Relaxed structures: In0.125Al0.375Ga0.5N/In0.1875Ga0.8125N on GaN(0001)

Each layer is strained to the substrate's lattice, and an alloy is one quasirandom cell.

A superlattice of the two layers (Al8Ga32In8N48), relaxed in r2SCAN:
96
Lattice="6.364 0 0 -3.182 5.5114 0 0 0 31.6386" pbc="T T T"
N 1.563 0.883 0.697
N 4.817 0.926 0.658
N -0.033 3.67 0.664
N 3.228 3.704 0.794
Al 0.004 1.84 1.269
Ga 3.197 1.826 1.294
Al -1.575 4.596 1.334
Ga 1.589 4.6 1.315
N -0.002 1.838 3.18
N 3.204 1.839 3.223
N -1.582 4.592 3.223
N 1.604 4.605 3.237
Ga 1.61 0.933 3.837
Ga 0.023 3.68 3.849
Ga 4.771 0.917 3.888
Ga 3.178 3.667 3.878
N 1.736 1.006 5.747
N 4.66 0.853 5.845
N 3.068 3.607 5.841
N 0.147 3.753 5.757
In 0.012 1.841 6.535
Al 3.191 1.843 6.488
In -1.579 4.602 6.522
Al 1.602 4.597 6.489
N 3.22 1.858 8.432
N 1.63 4.616 8.432
N -0.025 1.821 8.645
N -1.617 4.58 8.636
Al 4.757 0.911 9.118
Al 3.168 3.666 9.11
Ga 1.618 0.934 9.182
Ga 0.025 3.69 9.175
N 4.786 0.929 11.011
N 3.198 3.682 10.998
N 1.562 0.903 11.12
N -0.03 3.658 11.107
Al -1.607 4.58 11.65
Al -0.015 1.833 11.657
Ga 3.184 1.846 11.689
Ga 1.594 4.589 11.671
N -0.016 1.839 13.547
N -1.609 4.574 13.535
N 3.177 1.848 13.629
N 1.588 4.581 13.6
Ga 1.569 0.897 14.19
Ga 4.776 0.906 14.216
Ga -0.019 3.677 14.218
Ga 3.181 3.692 14.263
N 1.567 0.81 16.102
N 4.78 0.815 16.12
N -0.012 3.76 16.169
N 3.175 3.775 16.22
In 3.17 1.812 16.938
Ga -1.583 4.605 16.877
Ga 1.564 4.602 16.873
In -0.005 1.832 16.983
N 1.486 4.653 18.849
N -1.502 4.656 18.852
N 3.174 1.731 19.051
N -0.007 1.832 19.119
Ga -0.008 3.707 19.626
Ga 1.594 0.892 19.688
Ga 4.755 0.891 19.684
In 3.174 3.713 19.66
N 1.587 0.897 21.648
N 4.763 0.897 21.645
N -0.007 3.683 21.601
N 3.175 3.671 21.774
Ga -0.007 1.839 22.264
Ga 3.175 1.818 22.318
Ga -1.582 4.584 22.324
Ga 1.569 4.584 22.323
N -0.006 1.844 24.228
N 3.178 1.835 24.272
N -1.589 4.579 24.257
N 1.578 4.58 24.257
Ga 1.579 0.905 24.872
Ga 4.776 0.905 24.876
Ga -0.005 3.675 24.911
Ga 3.176 3.684 24.91
N 1.574 0.819 26.78
N 4.784 0.818 26.786
N -0.002 3.761 26.853
N 3.179 3.775 26.878
Ga -1.578 4.608 27.541
Ga 1.573 4.606 27.545
In 3.178 1.816 27.614
In -0.001 1.834 27.658
N -1.49 4.663 29.515
N 1.492 4.658 29.524
N 3.179 1.735 29.73
N 0.006 1.843 29.788
Ga 4.77 0.899 30.349
Ga -0.003 3.714 30.31
In 3.187 3.723 30.321
Ga 1.598 0.893 30.367

A superlattice of the two layers (Al8Ga32In8N48), relaxed in r2SCAN:
96
Lattice="6.364 0 0 -3.182 5.5114 0 0 0 31.6386" pbc="T T T"
N -0.004 1.835 0.617
N 3.2 1.834 0.602
N 1.6 4.602 0.615
N -1.587 4.589 0.661
Ga 1.613 0.934 1.244
Ga 4.762 0.91 1.285
Ga 0.026 3.68 1.255
Ga 3.166 3.659 1.274
N 4.655 0.849 3.246
N 1.735 1.006 3.154
N 3.062 3.604 3.24
N 0.148 3.753 3.162
In 0.009 1.839 3.935
Al 3.189 1.842 3.894
In -1.583 4.598 3.919
Al 1.6 4.595 3.895
N 3.217 1.859 5.837
N 1.627 4.614 5.837
N -0.027 1.822 6.047
N -1.618 4.578 6.036
Al 4.756 0.91 6.515
Al 3.167 3.667 6.513
Ga 1.613 0.93 6.585
Ga 0.021 3.689 6.584
N 4.785 0.928 8.403
N 3.197 3.685 8.401
N 1.557 0.9 8.525
N -0.035 3.658 8.525
Al -0.023 1.826 9.064
Ga 3.186 1.844 9.074
Al -1.615 4.581 9.072
Ga 1.597 4.597 9.074
N -0.031 1.822 10.958
N 3.184 1.844 11.001
N -1.624 4.577 10.971
N 1.595 4.596 11.001
Ga 1.581 0.921 11.593
Ga -0.006 3.669 11.594
Ga 4.753 0.91 11.659
Ga 3.158 3.663 11.677
N 1.702 0.996 13.504
N 0.121 3.734 13.504
N 4.653 0.852 13.61
N 3.052 3.6 13.647
Al 3.168 1.812 14.24
Al 1.561 4.596 14.241
In -0.002 1.837 14.342
In -1.581 4.601 14.307
N 3.165 1.716 16.153
N 1.479 4.639 16.152
N -1.511 4.641 16.419
N -0.006 1.832 16.474
Ga 1.617 0.924 17.03
Ga 4.727 0.893 16.96
In 3.129 3.643 16.992
Ga 0.017 3.694 17.024
N 4.757 0.91 18.945
N 1.611 0.929 18.987
N 0.019 3.684 18.975
N 3.179 3.669 19.106
Ga -0.003 1.838 19.598
Ga -1.573 4.597 19.633
Ga 3.191 1.828 19.678
Ga 1.585 4.601 19.664
N 0 1.846 21.563
N 3.19 1.842 21.623
N -1.581 4.589 21.577
N 1.592 4.592 21.596
Ga 1.586 0.909 22.209
Ga 4.787 0.911 22.223
Ga 0.003 3.682 22.236
Ga 3.19 3.695 22.247
N 1.58 0.822 24.118
N 4.793 0.824 24.13
N 0.004 3.766 24.183
N 3.188 3.782 24.214
In 3.183 1.824 24.948
Ga -1.571 4.611 24.88
Ga 1.581 4.609 24.881
In 0.007 1.84 24.998
N -1.487 4.661 26.858
N 1.5 4.658 26.858
N 3.186 1.738 27.063
N 0.008 1.841 27.131
Ga 0.005 3.714 27.642
Ga 1.606 0.896 27.698
Ga 4.771 0.897 27.687
In 3.19 3.721 27.668
N 4.782 0.904 29.64
N 0.005 3.689 29.625
N 1.598 0.901 29.659
N 3.192 3.679 29.781
Ga 0.002 1.838 30.282
Ga 3.196 1.821 30.304
Ga 1.588 4.599 30.325
Ga -1.573 4.592 30.351
